Relaxed surfaces of HoIr2Zr3 (Fd-3m)

Miller indices refer to the conventional cell with roughly a = 12.7 Å. A slab's termination, or an adsorbate's site, needn't be the most stable one. Unless it was free, the lattice is the bulk crystal's, which may come from another functional.

A (111) slab (8 Ho, 16 Ir and 24 Zr atoms), relaxed in r2SCAN with the first 21 atoms held:
48
Lattice="8.9706 0 0 -4.4853 7.7688 0 0 0 28.61" pbc="T T F"
Ho -2.243 6.474 11.332
Zr 2.243 1.964 11.774
Zr 0.58 4.844 11.774
Zr 3.905 4.844 11.774
Ir -2.243 4.311 13.314
Ir -4.116 7.556 13.314
Ir -0.369 7.556 13.314
Zr -0.58 2.255 13.605
Zr 5.065 2.255 13.605
Ir 2.243 3.884 13.616
Zr 2.243 7.144 13.605
Ho 2.243 1.295 14.994
Ho 0 5.179 14.994
Ho 4.485 5.179 14.994
Zr 5.065 0.335 16.383
Zr 8.391 0.335 16.383
Zr 6.728 3.215 16.383
Ir -2.243 6.474 16.373
Ir 0.369 2.803 16.675
Ir 4.116 2.803 16.675
Ir 2.243 6.048 16.675
Ho -2.243 4.013 7.725
Ho -4.374 7.704 7.725
Ho -0.112 7.704 7.725
Ir 6.728 1.295 8.919
Zr 0.554 2.909 9.181
Zr 3.932 2.909 9.181
Zr 2.243 5.835 9.181
Ir 2.243 0.855 9.357
Ir -0.381 5.399 9.357
Ir 4.866 5.399 9.357
Zr 5.068 0.337 10.859
Zr 8.387 0.337 10.859
Zr 6.728 3.211 10.859
Zr 2.243 0.6 18.219
Zr -0.601 5.526 18.219
Zr 5.087 5.526 18.219
Ho 2.243 3.884 18.461
Zr -0.506 2.297 19.242
Zr 4.991 2.297 19.242
Zr 2.243 7.058 19.242
Ir 2.243 1.844 20.442
Ir 0.475 4.905 20.442
Ir 4.01 4.905 20.442
Zr -2.243 4.547 20.821
Zr -3.912 7.438 20.821
Zr -0.574 7.438 20.821
Ir 6.728 1.295 20.895

A (111) slab (8 Ho, 16 Ir and 24 Zr atoms), relaxed in r2SCAN with the first 24 atoms held:
48
Lattice="8.9706 0 0 -4.4853 7.7688 0 0 0 28.61" pbc="T T F"
Ho -2.243 4.013 6.475
Ho -4.374 7.704 6.475
Ho -0.112 7.704 6.475
Ir 6.728 1.295 7.669
Zr 0.554 2.909 7.931
Zr 3.932 2.909 7.931
Zr 2.243 5.835 7.931
Ir 2.243 0.855 8.107
Ir -0.381 5.399 8.107
Ir 4.866 5.399 8.107
Zr 5.068 0.337 9.609
Zr 8.387 0.337 9.609
Zr 6.728 3.211 9.609
Ho -2.243 6.474 10.082
Zr 2.243 1.964 10.524
Zr 0.58 4.844 10.524
Zr 3.905 4.844 10.524
Ir -2.243 4.311 12.064
Ir -4.116 7.556 12.064
Ir -0.369 7.556 12.064
Zr -0.58 2.255 12.355
Zr 5.065 2.255 12.355
Ir 2.243 3.884 12.366
Zr 2.243 7.144 12.355
Ho 2.243 1.295 13.734
Ho 0 5.179 13.734
Ho 4.485 5.179 13.734
Ir -2.243 6.474 15.043
Zr 5.061 0.332 15.149
Zr 8.395 0.332 15.149
Zr 6.728 3.22 15.149
Ir 0.304 2.765 15.352
Ir 4.181 2.765 15.352
Ir 2.243 6.123 15.352
Zr 2.243 0.585 16.95
Zr -0.615 5.534 16.95
Zr 5.1 5.534 16.95
Ho 2.243 3.884 17.057
Zr -0.486 2.309 17.986
Zr 4.971 2.309 17.986
Zr 2.243 7.035 17.986
Ir 2.243 1.889 19.131
Ir 0.515 4.882 19.131
Ir 3.971 4.882 19.131
Zr -2.243 4.55 19.538
Zr -3.909 7.436 19.538
Zr -0.577 7.436 19.538
Ir 6.728 1.295 19.614

A (111) slab (8 Ho, 16 Ir and 24 Zr atoms), relaxed in r2SCAN with the first 24 atoms held:
48
Lattice="8.9706 0 0 -4.4853 7.7688 0 0 0 28.61" pbc="T T F"
Ir 6.728 1.295 6.465
Zr -2.243 4.547 6.539
Zr -3.912 7.438 6.539
Zr -0.574 7.438 6.539
Ir 2.243 1.844 6.918
Ir 0.475 4.905 6.918
Ir 4.01 4.905 6.918
Zr -0.506 2.297 8.118
Zr 4.991 2.297 8.118
Zr 2.243 7.058 8.118
Ho 2.243 3.884 8.899
Zr 2.243 0.6 9.141
Zr -0.601 5.526 9.141
Zr 5.087 5.526 9.141
Ir 0.369 2.803 10.685
Ir 4.116 2.803 10.685
Ir 2.243 6.048 10.685
Zr 5.065 0.335 10.977
Zr 8.391 0.335 10.977
Zr 6.728 3.215 10.977
Ir -2.243 6.474 10.987
Ho 2.243 1.295 12.366
Ho 0 5.179 12.366
Ho 4.485 5.179 12.366
Zr -0.601 2.243 13.775
Zr 5.086 2.243 13.775
Ir 2.243 3.884 13.762
Zr 2.243 7.167 13.775
Ir -2.243 4.33 14.115
Ir -4.099 7.546 14.115
Ir -0.386 7.546 14.115
Zr 2.243 1.93 15.543
Zr 0.55 4.862 15.543
Zr 3.936 4.862 15.543
Ho -2.243 6.474 16.171
Zr 5.077 0.342 16.513
Zr 8.379 0.342 16.513
Zr 6.728 3.201 16.513
Ir 2.243 0.891 18.044
Ir -0.35 5.381 18.044
Ir 4.835 5.381 18.044
Zr 0.533 2.897 18.162
Zr 3.952 2.897 18.162
Zr 2.243 5.858 18.162
Ir 6.728 1.295 18.463
Ho -2.243 4.015 19.65
Ho -4.372 7.703 19.65
Ho -0.113 7.703 19.65

A (111) slab with F added as an adsorbate (1 F, 8 Ho, 16 Ir and 24 Zr atoms), relaxed in r2SCAN with the first 24 atoms held:
49
Lattice="8.9706 0 0 -4.4853 7.7688 0 0 0 28.61" pbc="T T F"
Ir 6.728 1.295 6.465
Zr -2.243 4.547 6.539
Zr -3.912 7.438 6.539
Zr -0.574 7.438 6.539
Ir 2.243 1.844 6.918
Ir 0.475 4.905 6.918
Ir 4.01 4.905 6.918
Zr -0.506 2.297 8.118
Zr 4.991 2.297 8.118
Zr 2.243 7.058 8.118
Ho 2.243 3.884 8.899
Zr 2.243 0.6 9.141
Zr -0.601 5.526 9.141
Zr 5.087 5.526 9.141
Ir 0.369 2.803 10.685
Ir 4.116 2.803 10.685
Ir 2.243 6.048 10.685
Zr 5.065 0.335 10.977
Zr 8.391 0.335 10.977
Zr 6.728 3.215 10.977
Ir -2.243 6.474 10.987
Ho 2.243 1.295 12.366
Ho 0 5.179 12.366
Ho 4.485 5.179 12.366
Zr -0.609 2.238 13.78
Zr 5.094 2.238 13.781
Ir 2.243 3.884 13.784
Zr 2.243 7.177 13.781
Ir -2.243 4.357 14.136
Ir -4.076 7.532 14.136
Ir -0.409 7.532 14.135
Zr 2.242 1.898 15.52
Zr 0.522 4.877 15.52
Zr 3.963 4.878 15.52
Ho -2.243 6.474 16.316
Zr 5.08 0.343 16.52
Zr 8.375 0.343 16.52
Zr 6.728 3.197 16.52
Ir 2.242 0.975 18.041
Ir -0.277 5.339 18.041
Ir 4.762 5.339 18.041
Zr 0.382 2.81 18.235
Zr 4.102 2.81 18.235
Zr 2.242 6.032 18.235
Ir 6.727 1.294 18.47
Ho -2.243 4.352 19.733
Ho -4.08 7.535 19.733
Ho -0.406 7.535 19.733
F -2.243 6.474 20.822

A (111) slab with F added as an adsorbate (1 F, 8 Ho, 16 Ir and 24 Zr atoms), relaxed in r2SCAN with the first 24 atoms held:
49
Lattice="8.9706 0 0 -4.4853 7.7688 0 0 0 28.61" pbc="T T F"
Ho -2.243 4.013 6.475
Ho -4.374 7.704 6.475
Ho -0.112 7.704 6.475
Ir 6.728 1.295 7.669
Zr 0.554 2.909 7.931
Zr 3.932 2.909 7.931
Zr 2.243 5.835 7.931
Ir 2.243 0.855 8.107
Ir -0.381 5.399 8.107
Ir 4.866 5.399 8.107
Zr 5.068 0.337 9.609
Zr 8.387 0.337 9.609
Zr 6.728 3.211 9.609
Ho -2.243 6.474 10.082
Zr 2.243 1.964 10.524
Zr 0.58 4.844 10.524
Zr 3.905 4.844 10.524
Ir -2.243 4.311 12.064
Ir -4.116 7.556 12.064
Ir -0.369 7.556 12.064
Zr -0.58 2.255 12.355
Zr 5.065 2.255 12.355
Ir 2.243 3.884 12.366
Zr 2.243 7.144 12.355
Ho 2.244 1.256 13.732
Ho -0.039 5.202 13.727
Ho 4.52 5.198 13.731
Ir -2.246 6.477 15.103
Zr 5.039 0.32 15.156
Zr 8.421 0.318 15.156
Ir 0.274 2.751 15.249
Zr 6.727 3.247 15.154
Ir 2.24 6.156 15.248
Ir 4.209 2.749 15.258
Ho 2.241 3.887 16.867
Zr 2.243 0.581 17.025
Zr -0.62 5.536 17.016
Zr 5.104 5.535 17.023
Zr -0.445 2.333 17.971
Zr 4.922 2.337 17.979
Zr 2.242 6.99 17.972
Ir 2.234 2.084 19.071
Ir 0.668 4.785 19.07
Ir 3.801 4.791 19.072
Zr -2.239 4.484 19.546
Zr -3.97 7.471 19.549
Zr -0.515 7.464 19.547
Ir 6.729 1.294 19.569
F -2.244 6.479 20.637
